Relaxed structures: Im-3m Ra(100) on P63/mmc Lu(10-10)

3 cells of Ra(100) on 4 of Lu(10-10), with [01-1] along [1-210]; the film is strained by −0.9% and −4.8% in the plane and +2.3% along its normal. The learned potential PET-MAD placed the film on the substrate, for up to three pairs of terminations. DFT then relaxed up to 6 Å on each side of the interface, with the rest of the substrate held and the rest of the film rigid, and the same atoms of each slab alone.

The interface (Lu32Ra15), relaxed in r2SCAN+rVV10:
47
Lattice="-6.9997 0 0 -3.4998 -10.9207 0 0 0 35.84" pbc="T T F"
Lu -8.754 -6.828 6.501
Lu -5.254 -6.828 6.501
Lu -5.254 -1.368 6.501
Lu -1.754 -1.368 6.501
Lu -7 -9.558 7.5
Lu -3.5 -9.558 7.5
Lu -7 -4.098 7.5
Lu -3.5 -4.098 7.5
Lu -7 -6.828 9.367
Lu -3.5 -6.828 9.367
Lu -7 -1.368 9.367
Lu -3.5 -1.368 9.367
Lu -8.752 -9.56 10.375
Lu -5.252 -9.56 10.375
Lu -5.252 -4.099 10.375
Lu -1.753 -4.099 10.375
Lu -8.759 -6.851 12.403
Lu -5.243 -6.854 12.399
Lu -5.247 -1.367 12.419
Lu -1.757 -1.365 12.414
Lu -7 -4.11 13.345
Lu -7.001 -9.621 13.457
Lu -3.502 -9.531 13.475
Lu -3.501 -4.114 13.454
Lu -7 -6.863 15.155
Lu -7.004 -1.382 15.214
Lu -3.505 -6.821 15.492
Lu -3.503 -1.403 15.496
Lu -5.349 -4.125 16.255
Lu -1.65 -4.132 16.251
Lu -8.743 -9.559 16.414
Lu -5.262 -9.565 16.427
Ra -7.004 -6.873 18.701
Ra -6.975 -1.081 18.795
Ra -3.486 -3.625 19.311
Ra -3.494 -7.716 20.949
Ra -6.987 -10.82 21.085
Ra -6.986 -3.971 21.643
Ra -6.991 -7.53 23.993
Ra -3.491 -3.89 23.993
Ra -6.991 -0.249 23.993
Ra -3.494 -7.525 26.721
Ra -6.994 -3.885 26.721
Ra -3.494 -0.244 26.721
Ra -6.986 -7.522 29.705
Ra -3.487 -3.882 29.705
Ra -6.987 -0.242 29.705

The strained slab of Im-3m Ra(100) alone (Ra15), relaxed in r2SCAN+rVV10:
15
Lattice="-6.9997 0 0 -3.4998 -10.9207 0 0 0 25.6" pbc="T T F"
Ra -6.994 -7.634 7.074
Ra -3.494 -3.993 7.074
Ra -6.994 -0.353 7.074
Ra -3.502 -7.635 10.08
Ra -7.002 -3.995 10.08
Ra -3.502 -0.355 10.08
Ra -7 -7.643 12.815
Ra -3.5 -4.003 12.815
Ra -7 -0.363 12.815
Ra -3.503 -7.638 15.542
Ra -7.002 -3.998 15.542
Ra -3.503 -0.358 15.542
Ra -6.995 -7.635 18.526
Ra -3.495 -3.995 18.526
Ra -6.995 -0.355 18.526
